Relaxed structures from a DFT study of Co at the coincidence interface of Ir(111) with Ti-terminated TiN(111)

They can include metastable forms and reference structures, such as a clean host or a free molecule. Learned potentials proposed many of the starting structures, and made any amorphous part.

A periodic cell (CoIr95N39Ti52, net moment 2.3 μB), relaxed in r2SCAN with the first 42 atoms held:
187
Lattice="10.8748 0 0 -5.4374 9.4178 0 5.4374 -3.1393 22.7769" pbc="T T T"
N 8.325 -2.415 18.509
N 11.258 -1.698 18.538
N 14.237 -1.001 18.509
N 6.295 -0.256 18.518
N 9.211 0.513 18.538
N 12.149 1.181 18.538
N 10.056 3.412 18.509
N 2.066 4.091 18.518
N 7.945 5.579 18.518
N -0.002 6.277 18.484
N 4.222 1.892 18.575
N 7.121 2.71 18.575
N 4.963 4.812 18.575
Ti 12.946 -2.128 19.702
Ti 5.066 -1.48 19.694
Ti 7.995 -0.733 19.702
Ti 10.873 -0.001 19.678
Ti 2.955 0.66 19.691
Ti 5.984 1.402 19.691
Ti 8.822 2.229 19.691
Ti 11.678 2.857 19.702
Ti 3.658 3.531 19.691
Ti 6.664 4.481 19.691
Ti 9.62 5.127 19.694
Ti 1.621 5.767 19.694
Ti 4.53 6.526 19.691
Ir 9.544 -0.803 21.832
Ir 12.232 -0.751 21.832
Ir 10.843 1.551 21.832
Ir -0.002 6.277 21.841
Ir 4.015 -0.765 21.875
Ir 6.721 -0.771 21.879
Ir 8.104 1.493 21.891
Ir 2.676 1.65 21.891
Ir 9.526 3.86 21.875
Ir 1.407 3.979 21.879
Ir 8.178 6.206 21.879
Ir 2.766 6.319 21.875
Ir 5.526 6.272 21.891
Ir 5.365 1.597 22.014
Ir 6.806 3.848 22.014
Ir 4.136 3.97 22.014
Ir -0.027 1.559 1.381
Ir 2.698 1.57 1.367
Ir 5.456 1.571 1.37
Ir 8.158 1.557 1.367
Ir -1.412 3.922 1.41
Ir 1.32 3.897 1.406
Ir 4.063 3.903 1.367
Ir 6.777 3.946 1.366
Ir 2.736 6.243 1.407
Ir -2.729 6.326 1.401
Ir -0.005 6.285 1.447
Ir 5.439 6.292 1.37
Ir 1.396 8.614 1.4
Ir 4.093 8.621 1.381
Ir -4.083 8.659 1.381
Ir -1.344 8.671 1.405
Ir 1.348 0.795 3.592
Ir 4.077 0.805 3.599
Ir 6.791 0.788 3.598
Ir 9.502 0.78 3.594
Ir -0.028 3.133 3.601
Ir 2.706 3.14 3.593
Ir 5.43 3.139 3.596
Ir 8.133 3.138 3.598
Ir -1.38 5.499 3.611
Ir 1.356 5.483 3.611
Ir 4.084 5.483 3.6
Ir 6.788 5.497 3.598
Ir 2.728 7.839 3.601
Ir 5.438 7.85 3.593
Ir -2.724 7.873 3.601
Ir 0.001 7.857 3.607
Ir 2.719 0.011 5.819
Ir 5.445 0.022 5.823
Ir 8.156 0.012 5.817
Ir 10.866 0.006 5.82
Ir 1.351 2.345 5.812
Ir 4.082 2.346 5.831
Ir 6.779 2.355 5.839
Ir 9.497 2.36 5.816
Ir -0.018 4.704 5.806
Ir 2.709 4.687 5.811
Ir 5.42 4.703 5.826
Ir 8.129 4.719 5.813
Ir -1.37 7.082 5.801
Ir 1.357 7.066 5.8
Ir 4.069 7.063 5.818
Ir 6.776 7.077 5.814
Ir 6.823 -0.77 8
Ir 9.516 -0.798 8.043
Ir 12.239 -0.757 8.045
Ir 4.107 -0.743 8.005
Ir 2.736 1.575 8.038
Co 5.451 1.587 8.021
Ir 8.129 1.584 8.042
Ir 10.842 1.574 8.042
Ir 1.332 3.891 8.005
Ir 4.075 3.896 8.029
Ir 6.76 3.931 8.029
Ir 9.459 3.946 8.011
Ir 2.711 6.237 8.007
Ir -0.013 6.29 7.968
Ir 5.418 6.265 8.044
Ir 8.122 6.318 8.004
Ir 1.287 5.459 10.17
Ir -1.386 5.577 10.172
Ir 0.053 7.842 10.162
Ir 4.154 0.797 10.279
Ir 6.843 0.762 10.312
Ir -0.099 3.15 10.289
Ir 2.671 3.104 10.3
Ir 5.433 3.136 10.342
Ir 8.115 3.206 10.297
Ir 4.017 5.446 10.307
Ir 6.773 5.565 10.316
Ir 2.745 7.775 10.286
Ir -2.678 7.938 10.295
Ir 5.456 7.874 10.342
Ir 1.32 0.81 10.356
Ir 9.507 0.754 10.351
Ti 4.899 -1.423 12.497
Ti 7.923 -0.663 12.489
Ti 10.877 -0.006 12.504
Ti 2.887 0.721 12.464
Ti 5.805 1.477 12.483
Ti 8.804 2.125 12.481
Ti 0.905 2.882 12.491
Ti 3.815 3.642 12.491
Ti 6.691 4.284 12.488
Ti 9.652 4.932 12.492
Ti 1.783 5.871 12.494
Ti 4.638 6.549 12.481
Ti 7.494 7.181 12.49
N 9.6 -1.187 13.643
N 12.54 -0.519 13.642
N 10.49 1.692 13.644
N 0.476 4.597 13.61
N -1.685 6.7 13.611
N 1.219 7.517 13.605
N 4.58 0.244 13.656
N 7.511 0.996 13.671
N 2.549 2.405 13.668
N 5.438 3.136 13.697
N 8.366 3.835 13.662
N 3.373 5.32 13.668
N 6.257 6 13.676
Ti 6.265 -0.235 14.838
Ti 2.105 4.104 14.845
Ti 7.946 5.537 14.842
Ti 0.002 6.272 14.809
Ti 11.278 -1.701 14.868
Ti 3.332 -0.981 14.852
Ti 9.205 0.496 14.867
Ti 12.144 1.194 14.864
Ti 4.189 1.918 14.854
Ti 7.112 2.662 14.856
Ti 10.055 3.37 14.853
Ti 5.011 4.824 14.86
Ti 2.927 7.017 14.85
N 12.957 -2.189 16.085
N 5.016 -1.456 16.071
N 7.94 -0.714 16.084
N 10.875 -0.003 16.091
N 2.935 0.707 16.096
N 5.859 1.449 16.108
N 8.791 2.182 16.097
N 11.726 2.893 16.084
N 3.767 3.612 16.109
N 6.687 4.344 16.11
N 9.625 5.067 16.073
N 1.672 5.796 16.073
N 4.586 6.518 16.098
Ti 6.685 -1.928 17.323
Ti 9.606 -1.201 17.316
Ti 12.545 -0.502 17.315
Ti 4.61 0.229 17.339
Ti 7.542 0.975 17.329
Ti 10.47 1.694 17.314
Ti 2.51 2.393 17.329
Ti 8.366 3.874 17.34
Ti 0.425 4.587 17.324
Ti 3.333 5.306 17.34
Ti 6.257 6.042 17.33
Ti 9.198 6.749 17.325
Ti 5.436 3.137 17.376

A periodic cell (CoIr95N39Ti52, net moment 2.2 μB), relaxed in r2SCAN with the first 42 atoms held:
187
Lattice="10.8748 0 0 -5.4374 9.4178 0 5.4374 -3.1393 22.7769" pbc="T T T"
N 8.325 -2.415 18.509
N 11.258 -1.698 18.538
N 14.237 -1.001 18.509
N 6.295 -0.256 18.518
N 9.211 0.513 18.538
N 12.149 1.181 18.538
N 10.056 3.412 18.509
N 2.066 4.091 18.518
N 7.945 5.579 18.518
N -0.002 6.277 18.484
N 4.222 1.892 18.575
N 7.121 2.71 18.575
N 4.963 4.812 18.575
Ti 12.946 -2.128 19.702
Ti 5.066 -1.48 19.694
Ti 7.995 -0.733 19.702
Ti 10.873 -0.001 19.678
Ti 2.955 0.66 19.691
Ti 5.984 1.402 19.691
Ti 8.822 2.229 19.691
Ti 11.678 2.857 19.702
Ti 3.658 3.531 19.691
Ti 6.664 4.481 19.691
Ti 9.62 5.127 19.694
Ti 1.621 5.767 19.694
Ti 4.53 6.526 19.691
Ir 9.544 -0.803 21.832
Ir 12.232 -0.751 21.832
Ir 10.843 1.551 21.832
Ir -0.002 6.277 21.841
Ir 4.015 -0.765 21.875
Ir 6.721 -0.771 21.879
Ir 8.104 1.493 21.891
Ir 2.676 1.65 21.891
Ir 9.526 3.86 21.875
Ir 1.407 3.979 21.879
Ir 8.178 6.206 21.879
Ir 2.766 6.319 21.875
Ir 5.526 6.272 21.891
Ir 5.365 1.597 22.014
Ir 6.806 3.848 22.014
Ir 4.136 3.97 22.014
Ir -0.025 1.556 1.38
Ir 2.701 1.567 1.371
Ir 5.458 1.567 1.367
Ir 8.161 1.553 1.368
Ir -1.401 3.92 1.412
Ir 1.318 3.895 1.399
Ir 4.064 3.899 1.366
Ir 6.777 3.94 1.372
Ir 2.738 6.239 1.406
Ir -2.725 6.326 1.406
Ir -0.001 6.277 1.443
Ir 5.441 6.29 1.37
Ir 1.397 8.611 1.401
Ir 4.095 8.618 1.381
Ir -4.08 8.656 1.381
Ir -1.341 8.668 1.405
Ir 1.353 0.791 3.593
Ir 4.076 0.8 3.6
Ir 6.795 0.781 3.598
Ir 9.508 0.774 3.593
Ir -0.025 3.13 3.598
Ir 2.713 3.131 3.598
Ir 5.436 3.138 3.588
Ir 8.136 3.132 3.599
Ir -1.373 5.495 3.613
Ir 1.361 5.477 3.612
Ir 4.086 5.477 3.6
Ir 6.792 5.495 3.597
Ir 2.732 7.832 3.6
Ir 5.442 7.846 3.593
Ir -2.72 7.865 3.602
Ir 0.004 7.856 3.611
Ir 2.717 0.012 5.829
Ir 5.445 0.009 5.817
Ir 8.168 0.002 5.814
Ir 10.878 0.001 5.822
Ir 1.359 2.332 5.82
Ir 4.069 2.337 5.835
Ir 6.792 2.36 5.818
Ir 9.51 2.353 5.813
Ir -0.01 4.691 5.804
Ir 2.714 4.675 5.818
Ir 5.425 4.7 5.82
Ir 8.135 4.718 5.815
Ir -1.371 7.076 5.803
Ir 1.366 7.056 5.803
Ir 4.077 7.055 5.818
Ir 6.784 7.075 5.813
Ir 4.109 -0.755 8.011
Ir 6.833 -0.789 8.006
Ir 9.528 -0.808 8.045
Ir 12.243 -0.755 8.043
Co 2.73 1.558 8.035
Ir 5.446 1.573 8.028
Ir 8.144 1.578 8.04
Ir 10.851 1.564 8.039
Ir 1.341 3.872 8.006
Ir 4.065 3.882 8.028
Ir 6.768 3.929 8.029
Ir 9.474 3.935 8.009
Ir 2.716 6.219 8.014
Ir -0.005 6.273 7.968
Ir 5.425 6.259 8.04
Ir 8.13 6.319 8.003
Ir 1.295 5.436 10.181
Ir -1.377 5.561 10.167
Ir 0.066 7.812 10.174
Ir 1.324 0.796 10.345
Ir 4.149 0.768 10.306
Ir 6.855 0.754 10.31
Ir -0.083 3.132 10.282
Ir 2.68 3.056 10.298
Ir 5.426 3.129 10.335
Ir 8.129 3.199 10.298
Ir 4.019 5.429 10.31
Ir 6.779 5.552 10.304
Ir 2.75 7.763 10.284
Ir -2.674 7.929 10.285
Ir 5.458 7.859 10.35
Ir 9.509 0.743 10.35
Ti 4.891 -1.408 12.492
Ti 7.921 -0.664 12.493
Ti 10.88 0 12.496
Ti 2.875 0.74 12.473
Ti 5.803 1.474 12.487
Ti 8.798 2.125 12.481
Ti 0.9 2.89 12.496
Ti 3.808 3.649 12.482
Ti 6.688 4.286 12.487
Ti 9.648 4.937 12.491
Ti 1.775 5.884 12.495
Ti 4.632 6.555 12.48
Ti 7.489 7.185 12.49
N 9.6 -1.184 13.642
N 12.536 -0.517 13.642
N 10.487 1.696 13.643
N 0.471 4.603 13.612
N -1.687 6.706 13.607
N 1.213 7.525 13.609
N 4.575 0.253 13.661
N 7.508 0.997 13.672
N 2.543 2.416 13.674
N 5.432 3.14 13.694
N 8.364 3.837 13.661
N 3.367 5.325 13.666
N 6.253 6.002 13.671
Ti 3.329 -0.977 14.85
Ti 6.263 -0.232 14.844
Ti 2.101 4.11 14.843
Ti 7.943 5.54 14.84
Ti -0.003 6.278 14.807
Ti 11.276 -1.698 14.866
Ti 9.202 0.499 14.864
Ti 12.142 1.197 14.863
Ti 4.185 1.927 14.856
Ti 7.11 2.665 14.855
Ti 10.051 3.373 14.853
Ti 5.009 4.827 14.857
Ti 2.925 7.021 14.854
N 12.956 -2.187 16.084
N 5.014 -1.453 16.072
N 7.94 -0.711 16.085
N 10.874 -0.001 16.09
N 2.933 0.71 16.097
N 5.856 1.452 16.109
N 8.79 2.184 16.096
N 11.725 2.895 16.085
N 3.765 3.616 16.11
N 6.685 4.346 16.109
N 9.623 5.069 16.073
N 1.669 5.8 16.073
N 4.585 6.519 16.097
Ti 6.684 -1.927 17.324
Ti 9.605 -1.199 17.316
Ti 12.545 -0.501 17.315
Ti 4.609 0.231 17.34
Ti 7.542 0.977 17.329
Ti 10.469 1.695 17.315
Ti 2.508 2.395 17.329
Ti 8.365 3.876 17.34
Ti 0.425 4.588 17.325
Ti 3.333 5.306 17.34
Ti 6.256 6.043 17.329
Ti 9.197 6.75 17.324
Ti 5.436 3.137 17.376

A periodic cell (CoIr95N39Ti52, net moment 1.9 μB), relaxed in r2SCAN with the first 42 atoms held:
187
Lattice="10.8748 0 0 -5.4374 9.4178 0 5.4374 -3.1393 22.7769" pbc="T T T"
N 8.325 -2.415 18.509
N 11.258 -1.698 18.538
N 14.237 -1.001 18.509
N 6.295 -0.256 18.518
N 9.211 0.513 18.538
N 12.149 1.181 18.538
N 10.056 3.412 18.509
N 2.066 4.091 18.518
N 7.945 5.579 18.518
N -0.002 6.277 18.484
N 4.222 1.892 18.575
N 7.121 2.71 18.575
N 4.963 4.812 18.575
Ti 12.946 -2.128 19.702
Ti 5.066 -1.48 19.694
Ti 7.995 -0.733 19.702
Ti 10.873 -0.001 19.678
Ti 2.955 0.66 19.691
Ti 5.984 1.402 19.691
Ti 8.822 2.229 19.691
Ti 11.678 2.857 19.702
Ti 3.658 3.531 19.691
Ti 6.664 4.481 19.691
Ti 9.62 5.127 19.694
Ti 1.621 5.767 19.694
Ti 4.53 6.526 19.691
Ir 9.544 -0.803 21.832
Ir 12.232 -0.751 21.832
Ir 10.843 1.551 21.832
Ir -0.002 6.277 21.841
Ir 4.015 -0.765 21.875
Ir 6.721 -0.771 21.879
Ir 8.104 1.493 21.891
Ir 2.676 1.65 21.891
Ir 9.526 3.86 21.875
Ir 1.407 3.979 21.879
Ir 8.178 6.206 21.879
Ir 2.766 6.319 21.875
Ir 5.526 6.272 21.891
Ir 5.365 1.597 22.014
Ir 6.806 3.848 22.014
Ir 4.136 3.97 22.014
Ir -0.026 1.563 1.381
Ir 2.701 1.573 1.368
Ir 5.458 1.575 1.367
Ir 8.16 1.561 1.368
Ir -1.407 3.929 1.407
Ir 1.318 3.901 1.401
Ir 4.064 3.906 1.369
Ir 6.779 3.949 1.368
Ir 2.737 6.246 1.407
Ir -2.726 6.329 1.405
Ir -0.003 6.282 1.444
Ir 5.441 6.295 1.371
Ir 1.397 8.617 1.401
Ir 4.094 8.624 1.381
Ir -4.081 8.662 1.382
Ir -1.342 8.673 1.406
Ir 1.35 0.801 3.591
Ir 4.079 0.809 3.596
Ir 6.797 0.791 3.597
Ir 9.507 0.785 3.592
Ir -0.023 3.139 3.599
Ir 2.712 3.143 3.599
Ir 5.434 3.147 3.593
Ir 8.136 3.142 3.599
Ir -1.373 5.504 3.614
Ir 1.36 5.489 3.61
Ir 4.085 5.489 3.599
Ir 6.79 5.504 3.601
Ir 2.731 7.843 3.601
Ir -2.722 7.879 3.605
Ir 0.006 7.865 3.611
Ir 5.439 7.855 3.592
Ir 2.717 0.011 5.808
Ir 5.452 0.019 5.814
Ir 8.169 0.015 5.814
Ir 10.871 0.012 5.821
Ir 1.353 2.351 5.817
Ir 4.076 2.357 5.823
Ir 6.796 2.373 5.82
Ir 9.509 2.367 5.817
Ir -0.014 4.714 5.802
Ir 2.712 4.696 5.816
Ir 5.425 4.719 5.821
Ir 8.135 4.733 5.812
Ir -1.368 7.087 5.803
Ir 1.366 7.069 5.805
Ir 4.073 7.069 5.82
Ir 6.78 7.085 5.814
Ir 6.837 -0.771 8.008
Ir 9.527 -0.793 8.048
Ir 4.109 -0.739 8.016
Ir 12.243 -0.747 8.04
Ir 2.727 1.587 8.041
Ir 5.455 1.595 8.033
Ir 8.146 1.598 8.043
Ir 10.848 1.585 8.048
Ir 1.334 3.893 8.023
Ir 4.072 3.905 8.04
Ir 6.771 3.954 8.03
Ir 9.471 3.966 8.009
Ir 2.714 6.234 8.02
Ir -0.007 6.295 7.975
Ir 5.421 6.277 8.043
Ir 8.126 6.331 8.008
Co 2.662 3.129 10.217
Ir 1.29 5.452 10.185
Ir -1.381 5.593 10.18
Ir 0.062 7.849 10.181
Ir 4.137 0.823 10.312
Ir 6.856 0.787 10.31
Ir -0.11 3.163 10.285
Ir 5.449 3.155 10.339
Ir 8.127 3.235 10.315
Ir 3.998 5.424 10.314
Ir 6.766 5.575 10.312
Ir 2.754 7.773 10.291
Ir -2.676 7.964 10.298
Ir 9.517 0.769 10.353
Ir 1.339 0.862 10.36
Ir 5.472 7.902 10.358
Ti 4.897 -1.432 12.506
Ti 7.915 -0.672 12.494
Ti 10.868 -0.013 12.511
Ti 2.874 0.696 12.488
Ti 5.799 1.468 12.489
Ti 8.79 2.117 12.482
Ti 0.896 2.876 12.476
Ti 3.821 3.638 12.465
Ti 6.694 4.282 12.492
Ti 9.648 4.926 12.493
Ti 1.785 5.863 12.501
Ti 4.638 6.544 12.48
Ti 7.494 7.174 12.49
N 9.595 -1.192 13.645
N 12.53 -0.53 13.649
N 10.486 1.694 13.642
N 2.55 2.402 13.644
N 0.472 4.592 13.611
N -1.686 6.693 13.617
N 1.218 7.511 13.614
N 4.577 0.237 13.665
N 7.505 0.99 13.677
N 5.428 3.134 13.69
N 8.364 3.829 13.668
N 3.377 5.312 13.664
N 6.255 5.996 13.676
Ti 6.263 -0.239 14.844
Ti 2.106 4.094 14.832
Ti 7.944 5.533 14.845
Ti 0.001 6.267 14.813
Ti 11.276 -1.703 14.868
Ti 3.329 -0.989 14.859
Ti 9.199 0.494 14.868
Ti 12.144 1.196 14.856
Ti 4.182 1.919 14.851
Ti 7.108 2.659 14.857
Ti 10.052 3.365 14.853
Ti 5.009 4.818 14.857
Ti 2.928 7.013 14.853
N 12.955 -2.192 16.088
N 5.015 -1.46 16.075
N 7.94 -0.717 16.085
N 10.873 -0.004 16.09
N 2.932 0.706 16.096
N 5.855 1.449 16.109
N 8.789 2.181 16.097
N 11.727 2.891 16.082
N 3.764 3.61 16.106
N 6.685 4.341 16.111
N 9.624 5.064 16.075
N 1.672 5.791 16.072
N 4.585 6.514 16.098
Ti 6.684 -1.929 17.325
Ti 9.604 -1.202 17.318
Ti 12.544 -0.503 17.316
Ti 4.609 0.229 17.34
Ti 7.542 0.974 17.329
Ti 10.471 1.692 17.314
Ti 2.509 2.392 17.328
Ti 8.365 3.873 17.34
Ti 0.426 4.585 17.324
Ti 3.332 5.304 17.339
Ti 6.256 6.041 17.33
Ti 9.198 6.747 17.327
Ti 5.436 3.135 17.376

A slab (CoIr95N39Ti52, net moment 10.7 μB), relaxed in r2SCAN with the first 42 atoms held:
187
Lattice="10.8748 0 0 -5.4374 9.4178 0 0 0 33.45" pbc="T T F"
N 9.21 0.513 12.511
N 1.273 1.18 12.511
N 4.221 1.892 12.548
N 7.12 2.71 12.548
N -0.82 3.412 12.482
N 2.065 4.091 12.491
N 4.962 4.812 12.548
N -2.931 5.579 12.491
N -0.003 6.277 12.458
N 2.887 7.002 12.482
N 5.82 7.72 12.511
N -2.076 8.417 12.482
N 0.857 9.162 12.491
Ti 2.953 0.66 13.664
Ti 5.983 1.402 13.664
Ti 8.821 2.228 13.664
Ti 0.802 2.857 13.676
Ti 3.657 3.531 13.664
Ti 6.663 4.481 13.664
Ti -1.256 5.127 13.667
Ti 1.619 5.767 13.667
Ti 4.529 6.525 13.664
Ti -3.367 7.29 13.676
Ti -0.372 7.937 13.667
Ti 2.556 8.684 13.676
Ti 5.435 9.417 13.651
Ir -0.034 1.551 15.805
Ir -1.351 3.859 15.848
Ir -0.003 6.277 15.814
Ir 2.764 6.319 15.848
Ir 4.106 8.614 15.805
Ir -4.081 8.667 15.805
Ir -1.423 8.653 15.848
Ir 8.103 1.493 15.865
Ir 2.675 1.649 15.865
Ir 1.406 3.979 15.853
Ir -2.698 6.206 15.853
Ir 5.525 6.271 15.865
Ir 1.283 8.647 15.853
Ir 5.364 1.596 15.988
Ir 6.804 3.847 15.988
Ir 4.135 3.97 15.988
Ti 2.924 0.724 6.503
Ti 5.852 1.448 6.509
Ti 8.779 2.172 6.503
Ti 0.834 2.896 6.502
Ti 3.762 3.62 6.509
Ti 6.687 4.344 6.509
Ti -1.259 5.067 6.503
Ti 1.672 5.795 6.503
Ti 4.598 6.518 6.503
Ti -3.351 7.243 6.502
Ti -0.423 7.97 6.503
Ti 2.506 8.693 6.502
Ti 5.434 9.417 6.5
N 4.599 0.241 7.615
N 7.526 0.969 7.615
N -0.419 1.69 7.61
N 2.51 2.411 7.615
N 5.434 3.138 7.619
N 8.361 3.863 7.615
N 0.416 4.585 7.61
N 3.344 5.31 7.615
N 6.267 6.034 7.615
N -1.678 6.76 7.61
N 1.253 7.486 7.61
N 4.178 8.21 7.61
N -3.768 8.931 7.61
Ti 9.199 0.485 8.817
Ti 1.255 1.204 8.817
Ti 4.184 1.93 8.829
Ti 7.106 2.66 8.829
Ti -0.842 3.381 8.82
Ti 2.087 4.098 8.818
Ti 5.013 4.824 8.829
Ti -2.934 5.557 8.818
Ti -0.003 6.277 8.812
Ti 2.925 6.998 8.82
Ti 5.85 7.725 8.817
Ti -2.091 8.452 8.82
Ti 0.839 9.177 8.818
N 2.929 0.716 10.066
N 5.856 1.452 10.076
N 8.784 2.179 10.066
N 0.841 2.892 10.06
N 3.763 3.615 10.076
N 6.683 4.346 10.075
N -1.259 5.07 10.055
N 1.67 5.793 10.055
N 4.589 6.518 10.066
N -3.356 7.239 10.06
N -0.421 7.968 10.055
N 2.506 8.7 10.06
N 5.434 9.416 10.063
Ti 4.613 0.233 11.319
Ti 7.543 0.978 11.312
Ti -0.409 1.695 11.296
Ti 2.509 2.392 11.312
Ti 8.36 3.878 11.318
Ti 0.423 4.586 11.309
Ti 3.33 5.301 11.318
Ti 6.251 6.043 11.312
Ti -1.68 6.753 11.31
Ti 1.249 7.491 11.309
Ti 4.168 8.217 11.297
Ti -3.768 8.919 11.296
Ti 5.434 3.138 11.352
Ir 1.344 0.803 18.114
Ir 6.757 0.759 18.149
Ir 9.502 0.763 18.114
Ir 0.006 3.151 18.118
Ir 2.713 3.183 18.148
Ir -1.347 5.477 18.14
Ir 1.361 5.515 18.141
Ir 6.833 5.473 18.149
Ir -2.716 7.834 18.118
Ir -0.025 7.842 18.141
Ir 2.7 7.849 18.118
Ir 5.457 7.848 18.114
Ir 4.031 0.783 18.153
Ir 5.434 3.138 18.195
Ir 8.177 3.101 18.153
Ir 4.095 5.531 18.153
Ir 8.151 0.001 20.342
Ir -1.351 2.342 20.344
Ir 1.361 2.354 20.341
Ir 0.008 4.705 20.343
Ir -1.369 7.054 20.343
Ir 1.354 7.072 20.343
Ir 4.08 7.077 20.344
Ir 6.794 7.058 20.342
Ir -2.736 9.413 20.344
Ir 5.435 9.416 20.332
Ir 6.793 2.346 20.366
Ir 4.071 2.358 20.366
Ir -2.708 4.692 20.352
Ir 2.723 4.727 20.351
Ir 5.442 4.71 20.366
Ir -0.022 9.413 20.352
Ir -0.001 1.566 22.574
Ir 2.722 1.571 22.579
Ir 5.434 1.571 22.587
Ir 8.149 1.571 22.58
Ir -1.36 3.92 22.568
Ir 1.358 3.922 22.568
Ir 4.079 3.922 22.587
Ir 6.793 3.92 22.586
Ir -2.722 6.277 22.568
Ir -0.002 6.277 22.563
Ir 2.718 6.28 22.568
Ir 5.435 6.27 22.579
Ir -4.083 8.632 22.574
Ir -1.364 8.632 22.568
Ir 1.357 8.632 22.568
Ir 4.077 8.634 22.574
Ir 1.36 0.784 24.784
Ir 4.081 0.791 24.78
Ir 6.787 0.792 24.78
Ir 9.512 0.784 24.784
Ir 0 3.137 24.774
Ir 2.728 3.139 24.779
Co 5.436 3.138 24.782
Ir 8.145 3.138 24.78
Ir -1.359 5.491 24.771
Ir 1.358 5.494 24.77
Ir 4.081 5.484 24.78
Ir 6.792 5.482 24.78
Ir -2.722 7.845 24.774
Ir -0.004 7.845 24.77
Ir 2.716 7.848 24.775
Ir 5.435 7.844 24.784
Ir 5.434 0.004 26.939
Ir 8.152 0 26.948
Ir -1.359 2.355 26.947
Ir 1.36 2.354 26.948
Ir 4.099 2.365 26.915
Ir 6.772 2.366 26.915
Ir 0 4.705 26.944
Ir 2.723 4.704 26.939
Ir 5.435 4.68 26.915
Ir 8.15 4.703 26.939
Ir -1.363 7.061 26.943
Ir 1.358 7.064 26.943
Ir 4.074 7.061 26.947
Ir 6.794 7.059 26.947
Ir -2.719 9.413 26.948
Ir 5.435 9.416 26.952
